Relaxed point defects in Sr2ZnGe (P21/m)

Each is one defect in a periodic cell, named by the atoms that it adds and removes. Nearby atoms may have rearranged, and its site needn't be the most stable one. Unless it was free, the lattice is the bulk crystal's, which may come from another functional.

One Sr vacancy (Ge12Sr23Zn12, charge -2), relaxed in r2SCAN:
47
Lattice="6.525 -8.8767 -0.0048 2.9641 8.8767 -8.2353 3.5609 8.8767 8.2304" pbc="T T T"
Zn 4.82 7.75 -6.39
Ge 6.284 1.106 -5.895
Ge 6.298 5.556 -5.917
Sr 9.628 1.113 -4.807
Sr 3.075 5.523 -4.796
Sr 6.405 7.779 -3.476
Sr 6.479 -1.036 -3.385
Sr 6.489 3.237 -3.383
Ge 9.79 3.382 -2.451
Ge 3.294 7.718 -2.454
Ge 3.208 3.346 -2.364
Ge 9.772 7.758 -2.297
Zn 4.688 -3.295 -1.855
Zn 4.572 1.097 -1.928
Zn 4.747 5.531 -1.894
Zn 11.227 5.527 -1.864
Zn 4.5 9.994 -1.894
Sr 8.229 -3.292 -0.585
Sr 1.64 1.104 -0.562
Sr 8.169 5.526 -0.557
Sr 8.162 14.406 -0.552
Sr 8.193 9.991 -0.536
Sr 4.967 -1.04 0.525
Sr 4.981 3.254 0.509
Sr 4.764 7.846 0.517
Sr 4.732 12.124 0.531
Sr 4.901 -5.52 0.559
Sr 11.418 7.752 0.558
Zn 8.292 -1.026 1.847
Zn 1.876 3.342 1.809
Zn 8.271 3.242 1.872
Zn 8.391 7.759 1.864
Zn 8.403 12.208 1.885
Ge 3.321 1.106 2.31
Ge 3.342 5.53 2.266
Ge 9.835 5.56 2.328
Ge 9.763 1.108 2.462
Sr 6.65 -3.3 3.429
Sr 6.649 5.537 3.43
Sr 6.618 9.982 3.428
Sr 6.638 1.101 3.526
Sr 3.432 3.322 4.744
Sr 3.443 7.728 4.743
Sr 9.971 3.367 4.755
Ge 6.811 3.34 5.932
Ge 6.747 7.736 5.877
Zn 8.31 1.112 6.407

One Sr vacancy (Ge12Sr23Zn12, charge -1, atomic moments summing to 0.3 μB), relaxed in r2SCAN:
47
Lattice="6.525 -8.8767 -0.0048 2.9641 8.8767 -8.2353 3.5609 8.8767 8.2304" pbc="T T T"
Zn 4.832 7.745 -6.382
Ge 6.295 1.11 -5.889
Ge 6.296 5.553 -5.908
Sr 9.635 1.114 -4.811
Sr 3.091 5.516 -4.811
Sr 6.403 7.79 -3.455
Sr 6.502 -1.06 -3.433
Sr 6.496 3.275 -3.433
Ge 3.259 7.71 -2.452
Ge 9.762 3.376 -2.433
Ge 3.28 3.344 -2.347
Ge 9.771 7.754 -2.293
Zn 4.397 1.104 -1.987
Zn 4.706 -3.311 -1.859
Zn 4.753 5.542 -1.887
Zn 11.222 5.536 -1.864
Zn 4.458 9.984 -1.886
Sr 8.228 -3.301 -0.57
Sr 8.177 5.538 -0.552
Sr 1.618 1.104 -0.515
Sr 8.208 9.986 -0.538
Sr 8.178 14.404 -0.546
Sr 4.953 3.273 0.541
Sr 4.766 7.838 0.516
Sr 4.733 12.134 0.517
Sr 4.903 -5.525 0.56
Sr 4.94 -1.064 0.55
Sr 11.405 7.749 0.557
Zn 8.292 -1.014 1.827
Zn 8.283 3.234 1.847
Zn 1.88 3.348 1.818
Zn 8.397 7.762 1.879
Zn 8.415 12.199 1.879
Ge 3.333 1.106 2.313
Ge 3.343 5.533 2.283
Ge 9.843 5.556 2.336
Ge 9.769 1.108 2.456
Sr 6.673 -3.291 3.441
Sr 6.665 5.532 3.428
Sr 6.616 9.983 3.371
Sr 6.648 1.104 3.532
Sr 9.971 3.352 4.747
Sr 3.43 7.733 4.734
Sr 3.421 3.315 4.767
Ge 6.811 3.348 5.93
Ge 6.822 7.746 5.89
Zn 8.31 1.113 6.407

One Ge vacancy (Ge11Sr24Zn12, charge +2), relaxed in r2SCAN:
47
Lattice="6.525 -8.8767 -0.0048 2.9641 8.8767 -8.2353 3.5609 8.8767 8.2304" pbc="T T T"
Zn 4.74 7.63 -6.392
Ge 6.277 1.116 -5.93
Ge 6.266 5.532 -5.882
Sr 9.556 1.121 -4.775
Sr 3.056 5.475 -4.715
Sr 9.551 5.594 -4.715
Sr 6.397 -1.101 -3.517
Sr 6.401 3.304 -3.484
Sr 6.388 7.718 -3.445
Ge 9.792 3.31 -2.397
Ge 3.267 7.796 -2.403
Ge 3.244 3.293 -2.278
Ge 9.782 7.767 -2.329
Zn 4.683 -3.342 -1.863
Zn 4.71 5.544 -1.851
Zn 4.707 10.001 -1.914
Zn 4.656 1.101 -1.807
Zn 11.216 5.57 -1.846
Sr 8.206 -3.28 -0.636
Sr 8.154 1.105 -0.561
Sr 8.189 5.528 -0.583
Sr 8.173 9.988 -0.617
Sr 8.181 14.395 -0.596
Sr 1.634 1.112 -0.534
Sr 4.888 -1.182 0.527
Sr 4.882 3.385 0.539
Sr 4.888 7.802 0.528
Sr 4.883 12.187 0.54
Sr 4.885 -5.547 0.558
Sr 11.401 7.773 0.566
Zn 1.765 3.496 1.827
Zn 8.356 7.775 1.794
Zn 8.354 12.179 1.812
Zn 8.379 -1.116 1.859
Zn 8.389 3.343 1.864
Ge 9.81 1.113 2.337
Ge 9.818 5.534 2.321
Ge 3.311 5.569 2.325
Sr 6.762 1.107 3.541
Sr 6.638 5.574 3.46
Sr 6.652 9.978 3.469
Sr 9.974 3.319 4.764
Sr 3.439 3.4 4.775
Sr 3.464 7.779 4.772
Ge 6.816 3.349 5.876
Ge 6.802 7.79 5.938
Zn 8.288 1.116 6.431

One interstitial Sr atom (Ge12Sr25Zn12, charge +2), loosely relaxed in r2SCAN:
49
Lattice="6.525 -8.8767 -0.0048 2.9641 8.8767 -8.2353 3.5609 8.8767 8.2304" pbc="T T T"
Sr 7.739 3.335 -7.564
Zn 4.734 3.352 -6.219
Zn 4.73 7.688 -6.21
Ge 6.19 1.039 -5.924
Ge 6.201 5.536 -5.447
Sr 2.877 5.524 -4.754
Sr 9.52 1.153 -4.749
Sr 6.372 2.918 -3.487
Sr 6.412 8.168 -3.483
Sr 6.344 -1.128 -3.361
Zn 7.751 5.532 -2.96
Ge 9.58 3.449 -2.377
Ge 9.608 7.713 -2.351
Ge 3.045 3.15 -2.256
Ge 3.061 7.979 -2.296
Sr 4.772 5.559 -1.983
Zn 4.596 -3.353 -1.753
Zn 11.007 5.563 -1.85
Zn 4.547 10.122 -1.824
Zn 4.546 0.992 -1.727
Sr 8.086 -3.307 -0.555
Sr 1.515 0.98 -0.511
Sr 8.051 1.203 -0.508
Sr 8.125 10.014 -0.492
Sr 8.076 14.386 -0.489
Sr 8.251 5.561 -0.108
Sr 11.344 7.733 0.586
Sr 4.835 12.246 0.589
Sr 4.782 -1.154 0.684
Sr 4.813 3.123 0.713
Sr 4.813 8.024 0.714
Zn 1.797 3.276 1.739
Zn 8.357 -1.02 1.8
Zn 8.348 3.294 2.019
Zn 8.302 7.821 1.987
Ge 3.382 5.564 2.157
Ge 3.168 1.127 2.329
Ge 9.761 1.167 2.431
Ge 9.803 5.536 2.526
Sr 6.885 -3.313 3.238
Sr 6.585 5.53 3.536
Sr 6.639 1.107 3.583
Sr 6.523 9.948 3.597
Sr 3.368 3.406 4.762
Sr 3.362 7.735 4.798
Sr 9.913 3.303 4.906
Ge 6.739 3.32 6.015
Ge 6.715 7.677 6.008
Zn 8.181 1.072 6.466

One interstitial Zn atom (Ge12Sr24Zn13, charge +2), relaxed in r2SCAN:
49
Lattice="6.525 -8.8767 -0.0048 2.9641 8.8767 -8.2353 3.5609 8.8767 8.2304" pbc="T T T"
Zn 4.815 7.79 -6.412
Ge 6.281 5.595 -5.954
Ge 6.172 1.142 -5.887
Sr 9.598 1.112 -4.787
Sr 3.075 5.608 -4.783
Sr 6.388 -1.11 -3.487
Sr 6.442 3.384 -3.501
Sr 6.398 7.777 -3.502
Ge 9.722 3.321 -2.357
Ge 3.216 7.771 -2.392
Ge 3.217 3.42 -2.28
Ge 9.678 7.759 -2.264
Zn 4.671 -3.338 -1.906
Zn 4.679 1.137 -1.937
Zn 4.673 5.534 -1.868
Zn 4.639 10.017 -1.897
Zn 11.145 5.511 -1.839
Sr 1.674 1.103 -0.6
Sr 8.167 1.08 -0.574
Sr 8.177 14.453 -0.615
Sr 8.167 -3.295 -0.533
Sr 8.171 5.498 -0.542
Sr 8.151 9.997 -0.526
Sr 4.846 7.769 0.335
Sr 4.872 -1.092 0.492
Sr 4.854 3.299 0.525
Sr 4.874 12.224 0.513
Sr 4.877 -5.529 0.562
Sr 11.269 7.761 0.606
Zn 1.885 3.309 1.849
Zn 8.409 12.334 1.789
Zn 8.451 -1.112 1.855
Zn 8.496 3.189 1.851
Zn 8.186 7.743 2.086
Ge 3.308 1.095 2.289
Ge 9.965 0.985 2.403
Ge 9.743 5.509 2.353
Ge 3.421 5.645 2.383
Zn 5.692 7.759 3.171
Sr 6.674 -3.304 3.455
Sr 6.648 1.023 3.481
Sr 6.708 5.108 3.484
Sr 6.71 10.404 3.47
Sr 3.413 3.317 4.753
Sr 9.978 3.299 4.803
Sr 3.261 7.755 4.928
Ge 6.74 7.763 5.658
Ge 6.78 3.253 5.973
Zn 8.203 1.124 6.448

One interstitial Ge atom (Ge13Sr24Zn12, charge +2), loosely relaxed in r2SCAN:
49
Lattice="6.525 -8.8767 -0.0048 2.9641 8.8767 -8.2353 3.5609 8.8767 8.2304" pbc="T T T"
Zn 4.734 7.692 -6.39
Ge 6.222 5.51 -5.961
Ge 6.195 1.085 -5.917
Sr 9.529 1.058 -4.812
Sr 9.535 5.507 -4.834
Sr 3.095 5.496 -4.681
Sr 6.417 -1.158 -3.474
Sr 6.33 3.315 -3.512
Sr 6.334 7.692 -3.506
Ge 9.698 3.378 -2.401
Ge 9.716 7.704 -2.39
Ge 3.192 3.27 -2.309
Ge 3.202 7.738 -2.347
Zn 4.615 0.984 -1.959
Zn 4.65 10.103 -2.046
Zn 11.11 5.539 -1.947
Zn 4.7 -3.348 -1.809
Zn 4.578 5.495 -1.618
Sr 8.141 1.119 -0.694
Sr 1.542 1.02 -0.571
Sr 8.182 9.983 -0.641
Sr 8.144 14.406 -0.606
Sr 8.177 -3.361 -0.503
Sr 8.059 5.556 -0.526
Sr 4.769 8.293 0.397
Sr 4.842 -5.579 0.538
Sr 4.759 2.785 0.459
Sr 11.347 7.692 0.521
Sr 4.838 12.283 0.495
Sr 4.827 -1.185 0.56
Ge 5.384 5.553 0.937
Zn 8.327 -1.067 1.812
Zn 1.762 3.222 1.807
Zn 8.414 7.762 1.826
Zn 8.329 12.176 1.81
Zn 8.432 3.366 1.909
Ge 9.642 1.181 2.348
Ge 3.305 5.5 2.338
Ge 3.189 1.011 2.417
Ge 9.718 5.522 2.356
Sr 6.611 9.987 3.459
Sr 6.574 1.052 3.563
Sr 6.645 5.538 3.618
Sr 3.453 3.319 4.727
Sr 9.958 3.325 4.823
Sr 3.401 7.767 4.754
Ge 6.801 3.295 5.916
Ge 6.756 7.762 5.89
Zn 8.214 1.073 6.379

One interstitial Ge atom (Ge13Sr24Zn12, charge -2), relaxed in r2SCAN:
49
Lattice="6.525 -8.8767 -0.0048 2.9641 8.8767 -8.2353 3.5609 8.8767 8.2304" pbc="T T T"
Zn 4.739 7.723 -6.414
Ge 6.245 5.551 -5.971
Ge 6.334 1.142 -5.924
Sr 9.543 1.105 -4.803
Sr 9.573 5.551 -4.792
Sr 3.153 5.519 -4.633
Sr 6.47 -1.142 -3.491
Sr 6.375 3.358 -3.517
Sr 6.357 7.719 -3.499
Ge 9.69 3.384 -2.397
Ge 9.702 7.736 -2.374
Ge 3.204 7.801 -2.36
Ge 3.203 3.276 -2.326
Zn 4.66 0.991 -1.988
Zn 4.667 10.139 -2.02
Zn 4.713 -3.314 -1.857
Zn 11.138 5.549 -1.881
Zn 4.767 5.525 -1.66
Sr 1.579 1.066 -0.576
Sr 8.16 1.116 -0.617
Sr 8.21 10.005 -0.613
Sr 8.166 14.402 -0.601
Sr 8.333 -3.322 -0.492
Sr 7.967 5.542 -0.435
Sr 4.873 2.78 0.439
Sr 4.877 8.318 0.378
Sr 4.899 -5.522 0.52
Sr 4.87 -1.132 0.546
Sr 11.393 7.717 0.529
Sr 4.832 12.277 0.547
Ge 5.104 5.556 0.894
Zn 8.386 3.25 1.841
Zn 1.78 3.276 1.823
Zn 8.437 7.855 1.833
Zn 8.374 12.212 1.801
Zn 8.321 -1.038 1.85
Ge 3.19 1.037 2.38
Ge 9.824 1.123 2.448
Ge 9.807 5.562 2.353
Ge 3.158 5.549 2.453
Sr 6.693 5.572 3.447
Sr 6.632 9.999 3.435
Sr 6.632 1.087 3.517
Sr 3.473 3.344 4.728
Sr 9.99 3.359 4.769
Sr 3.45 7.761 4.764
Ge 6.805 3.326 5.877
Ge 6.771 7.753 5.893
Zn 8.271 1.087 6.378

One interstitial Ge atom (Ge13Sr24Zn12, charge +1, atomic moments summing to 1 μB), relaxed in r2SCAN:
49
Lattice="6.525 -8.8767 -0.0048 2.9641 8.8767 -8.2353 3.5609 8.8767 8.2304" pbc="T T T"
Zn 4.707 7.699 -6.409
Ge 6.203 5.521 -5.959
Ge 6.221 1.093 -5.929
Sr 9.513 1.059 -4.808
Sr 9.556 5.528 -4.803
Sr 3.107 5.501 -4.669
Sr 6.43 -1.175 -3.476
Sr 6.336 3.32 -3.536
Sr 6.328 7.71 -3.514
Ge 9.643 3.349 -2.402
Ge 9.685 7.724 -2.363
Ge 3.22 3.258 -2.317
Ge 3.205 7.765 -2.347
Zn 4.65 0.964 -1.979
Zn 4.633 10.107 -2.031
Zn 11.105 5.525 -1.901
Zn 4.686 -3.348 -1.825
Zn 4.571 5.516 -1.641
Sr 1.565 1.039 -0.578
Sr 8.138 1.096 -0.638
Sr 8.184 9.996 -0.63
Sr 8.141 14.393 -0.606
Sr 8.233 -3.354 -0.5
Sr 8.027 5.524 -0.501
Sr 4.814 8.315 0.387
Sr 4.845 -5.558 0.543
Sr 4.801 2.756 0.466
Sr 11.366 7.698 0.51
Sr 4.831 12.261 0.506
Sr 4.84 -1.17 0.562
Ge 5.219 5.541 0.885
Zn 8.328 -1.051 1.837
Zn 1.776 3.237 1.837
Zn 8.308 12.184 1.803
Zn 8.416 3.288 1.87
Zn 8.459 7.775 1.852
Ge 9.743 5.517 2.33
Ge 3.151 1.014 2.41
Ge 9.729 1.134 2.415
Ge 3.205 5.535 2.356
Sr 6.602 1.076 3.534
Sr 6.672 5.533 3.537
Sr 6.607 9.981 3.453
Sr 3.434 3.325 4.734
Sr 9.958 3.332 4.793
Sr 3.4 7.753 4.767
Ge 6.797 3.305 5.9
Ge 6.759 7.74 5.893
Zn 8.246 1.086 6.385

One interstitial Ge atom (Ge13Sr24Zn12, charge -1, atomic moments summing to 0.3 μB), loosely relaxed in r2SCAN:
49
Lattice="6.525 -8.8767 -0.0048 2.9641 8.8767 -8.2353 3.5609 8.8767 8.2304" pbc="T T T"
Zn 4.741 7.716 -6.411
Ge 6.244 5.543 -5.969
Ge 6.318 1.134 -5.905
Sr 9.555 1.097 -4.804
Sr 9.587 5.553 -4.813
Sr 3.133 5.517 -4.67
Sr 6.463 -1.126 -3.486
Sr 6.368 3.36 -3.517
Sr 6.346 7.724 -3.508
Ge 9.692 3.392 -2.407
Ge 9.71 7.734 -2.373
Ge 3.202 3.288 -2.333
Ge 3.21 7.787 -2.347
Zn 4.671 1.001 -1.986
Zn 4.666 10.132 -2.01
Zn 11.124 5.553 -1.91
Zn 4.732 -3.326 -1.822
Zn 4.664 5.534 -1.643
Sr 1.6 1.068 -0.569
Sr 8.159 1.133 -0.614
Sr 8.212 9.997 -0.609
Sr 8.169 14.4 -0.598
Sr 8.295 -3.329 -0.487
Sr 7.99 5.545 -0.445
Sr 4.871 8.294 0.417
Sr 4.872 -5.55 0.542
Sr 4.849 2.79 0.458
Sr 11.371 7.713 0.529
Sr 4.816 12.286 0.526
Sr 4.854 -1.117 0.554
Ge 5.227 5.542 0.909
Zn 8.332 -1.031 1.828
Zn 1.785 3.273 1.811
Zn 8.421 3.286 1.825
Zn 8.45 7.84 1.83
Zn 8.366 12.206 1.811
Ge 3.184 1.027 2.387
Ge 9.801 1.137 2.438
Ge 3.224 5.556 2.388
Ge 9.789 5.556 2.37
Sr 6.643 9.994 3.43
Sr 6.641 1.099 3.501
Sr 6.698 5.574 3.5
Sr 3.46 3.349 4.702
Sr 3.44 7.759 4.749
Sr 9.984 3.343 4.768
Ge 6.812 3.32 5.892
Ge 6.778 7.759 5.9
Zn 8.263 1.089 6.374

Sr in place of one Zn atom (Ge12Sr25Zn11, charge +2), loosely relaxed in r2SCAN:
48
Lattice="6.525 -8.8767 -0.0048 2.9641 8.8767 -8.2353 3.5609 8.8767 8.2304" pbc="T T T"
Zn 4.739 7.795 -6.306
Ge 6.227 5.467 -5.983
Ge 6.266 1.109 -5.898
Sr 9.412 1.093 -4.873
Sr 3.065 5.516 -4.719
Sr 6.572 7.376 -3.627
Sr 6.406 -1.114 -3.422
Sr 6.378 3.293 -3.447
Ge 9.65 3.449 -2.36
Ge 3.197 7.663 -2.368
Ge 9.761 7.756 -2.358
Sr 5.041 10.032 -2.353
Ge 3.228 3.274 -2.303
Zn 11.168 5.549 -1.88
Zn 4.654 -3.325 -1.819
Zn 4.633 1.098 -1.842
Zn 4.663 5.506 -1.817
Sr 8.139 -3.373 -0.575
Sr 8.183 1.107 -0.586
Sr 1.626 1.098 -0.536
Sr 8.114 5.581 -0.526
Sr 8.427 9.983 -0.496
Sr 8.162 14.429 -0.539
Sr 4.895 -5.53 0.52
Sr 11.414 7.728 0.517
Sr 4.826 -1.083 0.602
Sr 4.848 3.296 0.589
Sr 4.812 7.701 0.635
Sr 4.781 12.305 0.669
Zn 8.316 -1.081 1.84
Zn 8.377 12.183 1.849
Zn 1.815 3.25 1.919
Zn 8.299 3.315 1.876
Zn 8.427 7.798 1.866
Ge 9.785 1.121 2.318
Ge 3.248 5.592 2.251
Ge 9.808 5.587 2.353
Ge 3.25 1.106 2.628
Sr 6.699 -3.381 3.421
Sr 6.594 1.098 3.52
Sr 6.769 5.632 3.487
Sr 6.631 9.977 3.456
Sr 3.679 3.716 4.59
Sr 3.436 7.815 4.747
Sr 9.971 3.329 4.753
Ge 6.81 3.352 5.874
Ge 6.789 7.778 5.95
Zn 8.294 1.115 6.364

Sr in place of one Zn atom (Ge12Sr25Zn11, charge +1, atomic moments summing to 0.2 μB), loosely relaxed in r2SCAN:
48
Lattice="6.525 -8.8767 -0.0048 2.9641 8.8767 -8.2353 3.5609 8.8767 8.2304" pbc="T T T"
Zn 4.748 7.787 -6.288
Ge 6.248 5.482 -5.961
Ge 6.273 1.108 -5.915
Sr 9.386 1.086 -4.918
Sr 3.059 5.504 -4.729
Sr 6.594 7.408 -3.582
Sr 6.384 3.297 -3.453
Sr 6.425 -1.117 -3.429
Ge 9.581 3.482 -2.371
Ge 3.139 7.638 -2.37
Ge 9.792 7.746 -2.35
Sr 4.916 10.036 -2.409
Ge 3.234 3.266 -2.295
Zn 11.188 5.53 -1.878
Zn 4.689 -3.32 -1.823
Zn 4.637 1.093 -1.845
Zn 4.656 5.514 -1.819
Sr 8.136 -3.376 -0.56
Sr 8.154 1.107 -0.583
Sr 1.629 1.088 -0.521
Sr 8.113 5.586 -0.512
Sr 8.365 9.991 -0.516
Sr 8.17 14.429 -0.53
Sr 4.888 -5.521 0.523
Sr 11.408 7.717 0.524
Sr 4.833 -1.086 0.605
Sr 4.847 3.307 0.597
Sr 4.862 7.732 0.618
Sr 4.839 12.272 0.65
Zn 8.321 -1.078 1.836
Zn 8.365 12.201 1.849
Zn 1.809 3.258 1.934
Zn 8.307 3.312 1.864
Zn 8.408 7.783 1.871
Ge 9.795 1.117 2.307
Ge 3.269 5.593 2.264
Ge 9.824 5.564 2.35
Ge 3.245 1.107 2.636
Sr 6.693 -3.366 3.427
Sr 6.641 9.979 3.43
Sr 6.605 1.106 3.537
Sr 6.753 5.625 3.476
Sr 3.71 3.688 4.622
Sr 3.439 7.805 4.746
Sr 9.97 3.328 4.751
Ge 6.829 3.374 5.873
Ge 6.8 7.778 5.941
Zn 8.307 1.118 6.385

Sr in place of one Ge atom (Ge11Sr25Zn12, charge +2), relaxed in r2SCAN:
48
Lattice="6.525 -8.8767 -0.0048 2.9641 8.8767 -8.2353 3.5609 8.8767 8.2304" pbc="T T T"
Zn 4.656 7.58 -6.354
Ge 6.216 1.131 -5.928
Ge 6.246 5.621 -5.829
Sr 9.345 1.132 -4.784
Sr 3.006 5.492 -4.694
Sr 9.552 5.621 -4.742
Sr 6.359 -1.093 -3.534
Sr 6.348 3.294 -3.494
Sr 6.454 7.389 -3.091
Ge 9.816 3.307 -2.434
Ge 3.27 7.821 -2.41
Ge 3.21 3.267 -2.317
Ge 9.76 7.791 -2.307
Zn 4.797 10.004 -2.139
Zn 4.68 -3.362 -1.921
Zn 4.629 1.096 -1.806
Zn 4.608 5.452 -1.813
Zn 11.174 5.694 -1.815
Sr 8.167 10.014 -0.684
Sr 8.202 -3.318 -0.643
Sr 1.603 1.091 -0.604
Sr 8.207 1.109 -0.52
Sr 8.274 5.468 -0.507
Sr 8.257 14.503 -0.507
Sr 5.029 -1.258 0.4
Sr 5.007 3.411 0.467
Sr 4.853 7.787 0.524
Sr 4.899 12.199 0.517
Sr 4.866 -5.511 0.576
Sr 11.428 7.788 0.597
Zn 8.418 -1.145 1.737
Zn 8.49 3.346 1.823
Zn 1.696 3.518 1.823
Zn 8.34 7.798 1.754
Zn 8.308 12.194 1.796
Ge 3.306 5.486 2.298
Ge 9.856 5.552 2.341
Ge 9.912 1.127 2.361
Sr 3.34 1.056 2.897
Sr 6.676 5.538 3.424
Sr 6.628 9.983 3.451
Sr 6.988 1.111 3.552
Sr 3.492 7.794 4.722
Sr 10.004 3.333 4.772
Sr 3.504 3.731 5.032
Ge 6.808 3.369 5.893
Ge 6.814 7.773 5.871
Zn 8.31 1.117 6.49

Sr in place of one Ge atom (Ge11Sr25Zn12, charge +3, atomic moments summing to 0.3 μB), loosely relaxed in r2SCAN:
48
Lattice="6.525 -8.8767 -0.0048 2.9641 8.8767 -8.2353 3.5609 8.8767 8.2304" pbc="T T T"
Zn 4.695 7.602 -6.26
Ge 6.211 1.124 -5.961
Ge 6.248 5.585 -5.83
Sr 9.27 1.153 -4.786
Sr 3.008 5.453 -4.714
Sr 9.581 5.594 -4.747
Sr 6.341 -1.106 -3.551
Sr 6.34 3.287 -3.5
Sr 6.492 7.385 -3.128
Ge 9.872 3.297 -2.456
Ge 3.32 7.828 -2.472
Ge 3.208 3.265 -2.314
Ge 9.763 7.774 -2.315
Zn 4.82 10.012 -2.145
Zn 4.622 1.08 -1.814
Zn 4.616 5.459 -1.835
Zn 11.166 5.681 -1.794
Sr 8.187 -3.284 -0.668
Sr 8.183 10.003 -0.692
Sr 1.605 1.106 -0.583
Sr 8.214 1.103 -0.559
Sr 8.26 5.438 -0.527
Sr 8.24 14.49 -0.486
Sr 5.019 -1.271 0.444
Sr 4.972 3.388 0.476
Sr 4.879 7.784 0.516
Sr 4.901 12.174 0.522
Sr 4.893 -5.492 0.567
Sr 11.398 7.785 0.593
Zn 1.667 3.564 1.734
Zn 8.329 7.779 1.738
Zn 8.441 -1.138 1.811
Zn 8.486 3.323 1.836
Zn 8.323 12.167 1.79
Ge 9.895 1.112 2.339
Ge 3.318 5.496 2.307
Ge 9.853 5.522 2.323
Sr 3.226 1.234 2.963
Sr 6.67 5.532 3.402
Sr 6.629 9.96 3.45
Sr 6.965 1.119 3.565
Sr 10 3.322 4.78
Sr 3.499 7.802 4.756
Sr 3.569 3.803 5.097
Ge 6.819 3.377 5.911
Ge 6.805 7.764 5.891
Zn 8.233 5.528 6.302
Zn 8.315 1.111 6.493

Zn in place of one Sr atom (Ge12Sr23Zn13, charge +2), relaxed in r2SCAN:
48
Lattice="6.525 -8.8767 -0.0048 2.9641 8.8767 -8.2353 3.5609 8.8767 8.2304" pbc="T T T"
Zn 4.867 3.36 -6.306
Zn 4.9 7.769 -6.342
Ge 6.271 1.126 -5.861
Ge 6.261 5.592 -5.852
Sr 9.631 1.142 -4.743
Sr 9.598 5.538 -4.733
Sr 3.109 5.566 -4.719
Sr 6.376 12.193 -3.456
Sr 6.46 -1.019 -3.393
Sr 6.479 3.264 -3.378
Sr 6.371 7.825 -3.399
Ge 3.256 3.327 -2.331
Ge 9.747 3.344 -2.288
Ge 9.761 7.792 -2.304
Ge 3.154 7.825 -2.228
Zn 4.372 1.109 -1.998
Zn 4.689 -3.342 -1.869
Zn 4.697 5.519 -1.783
Zn 11.149 5.58 -1.846
Zn 4.468 10.032 -1.769
Sr 8.171 -3.366 -0.572
Sr 1.585 1.097 -0.543
Sr 8.169 5.572 -0.532
Sr 8.179 10.011 -0.516
Sr 8.196 14.422 -0.548
Zn 8.509 0.464 -0.346
Sr 4.969 -1.044 0.519
Sr 4.964 3.227 0.544
Sr 4.861 -5.538 0.581
Sr 4.879 7.756 0.565
Sr 11.395 7.803 0.582
Sr 4.784 12.202 0.561
Zn 8.247 3.207 1.747
Zn 8.343 -1.121 1.779
Zn 1.905 3.318 1.848
Zn 8.411 7.761 1.893
Ge 9.709 1.072 2.205
Ge 3.285 1.1 2.33
Ge 3.273 5.506 2.273
Ge 9.844 5.574 2.342
Sr 6.682 5.506 3.45
Sr 6.663 9.987 3.365
Sr 6.623 1.072 3.476
Sr 9.9 3.299 4.654
Sr 3.386 7.749 4.69
Ge 6.794 3.323 5.906
Ge 6.826 7.761 5.891
Zn 8.226 1.127 6.364

Zn in place of one Sr atom (Ge12Sr23Zn13, charge -2), relaxed in r2SCAN:
48
Lattice="6.525 -8.8767 -0.0048 2.9641 8.8767 -8.2353 3.5609 8.8767 8.2304" pbc="T T T"
Zn 4.89 7.779 -6.385
Zn 4.831 3.369 -6.34
Ge 6.262 1.135 -5.87
Ge 6.308 5.563 -5.862
Sr 9.639 1.132 -4.787
Sr 3.099 5.579 -4.767
Sr 9.579 5.579 -4.767
Sr 6.407 7.813 -3.458
Sr 6.446 -1.027 -3.4
Sr 6.476 3.26 -3.366
Ge 3.194 3.396 -2.385
Ge 9.771 3.397 -2.402
Ge 3.254 7.793 -2.391
Ge 9.757 7.807 -2.267
Zn 4.695 -3.298 -1.86
Zn 4.486 1.129 -1.911
Zn 11.21 5.577 -1.855
Zn 4.746 5.538 -1.819
Zn 4.502 10.042 -1.819
Sr 8.183 -3.299 -0.567
Sr 1.627 1.084 -0.554
Sr 8.194 14.464 -0.553
Zn 8.192 0.058 -0.535
Sr 8.166 5.567 -0.539
Sr 8.187 10.024 -0.526
Sr 5.047 -0.978 0.471
Sr 4.988 3.228 0.508
Sr 4.821 7.821 0.54
Sr 4.79 12.194 0.54
Sr 4.89 -5.51 0.577
Sr 11.425 7.799 0.583
Zn 8.261 -1.056 1.802
Zn 8.283 3.245 1.816
Zn 1.87 3.338 1.819
Zn 8.379 7.785 1.872
Ge 3.319 5.529 2.228
Ge 3.345 1.12 2.331
Ge 9.774 1.124 2.34
Ge 9.845 5.586 2.321
Sr 6.647 5.53 3.418
Sr 6.613 10.012 3.402
Sr 6.65 1.096 3.495
Sr 3.391 7.735 4.645
Sr 9.962 3.37 4.721
Sr 3.434 3.335 4.76
Ge 6.757 7.748 5.829
Ge 6.805 3.356 5.912
Zn 8.278 1.118 6.386

Zn in place of one Sr atom (Ge12Sr23Zn13, charge -1, atomic moments summing to 0.3 μB), relaxed in r2SCAN:
48
Lattice="6.525 -8.8767 -0.0048 2.9641 8.8767 -8.2353 3.5609 8.8767 8.2304" pbc="T T T"
Zn 4.866 7.784 -6.38
Zn 4.826 3.375 -6.337
Ge 6.27 1.139 -5.875
Ge 6.297 5.581 -5.868
Sr 9.639 1.139 -4.769
Sr 3.108 5.574 -4.762
Sr 9.589 5.579 -4.763
Sr 6.454 -1.035 -3.398
Sr 6.495 3.271 -3.368
Sr 6.39 7.819 -3.447
Ge 3.243 3.367 -2.362
Ge 9.774 3.395 -2.403
Ge 3.221 7.792 -2.349
Ge 9.755 7.803 -2.293
Zn 4.693 -3.308 -1.861
Zn 4.477 1.118 -1.936
Zn 11.216 5.578 -1.862
Zn 4.746 5.531 -1.814
Zn 4.498 10.044 -1.806
Sr 8.196 -3.321 -0.571
Sr 8.175 5.554 -0.554
Zn 8.189 0.139 -0.547
Sr 1.618 1.104 -0.549
Sr 8.192 10.026 -0.532
Sr 8.198 14.458 -0.548
Sr 5.01 -1.003 0.486
Sr 4.992 3.234 0.525
Sr 4.827 7.81 0.53
Sr 4.774 12.195 0.531
Sr 4.873 -5.512 0.568
Sr 11.42 7.788 0.568
Zn 8.319 -1.057 1.769
Zn 1.865 3.336 1.824
Zn 8.274 3.266 1.818
Zn 8.398 7.775 1.878
Ge 3.308 5.533 2.245
Ge 3.33 1.116 2.323
Ge 9.753 1.117 2.294
Ge 9.851 5.575 2.323
Sr 6.655 5.527 3.435
Sr 6.632 10.009 3.397
Sr 6.652 1.102 3.475
Sr 9.943 3.347 4.708
Sr 3.399 7.759 4.673
Sr 3.42 3.333 4.762
Ge 6.801 3.345 5.913
Ge 6.786 7.768 5.86
Zn 8.27 1.117 6.377
